Relaxed crystal structures

Ni3RuSi4 (R3), relaxed in r2SCAN:
{"group": "R3", "cell": {"a": 6.356, "c": 7.904}, "sites": [["Ru", "3a", 0, 0, 0.135], ["Ni", "9b", 0.365, 0.4393, 0.2736], ["Si", "3a", 0, 0, 0.8313], ["Si", "9b", 0.9664, 0.2318, 0.379]]}
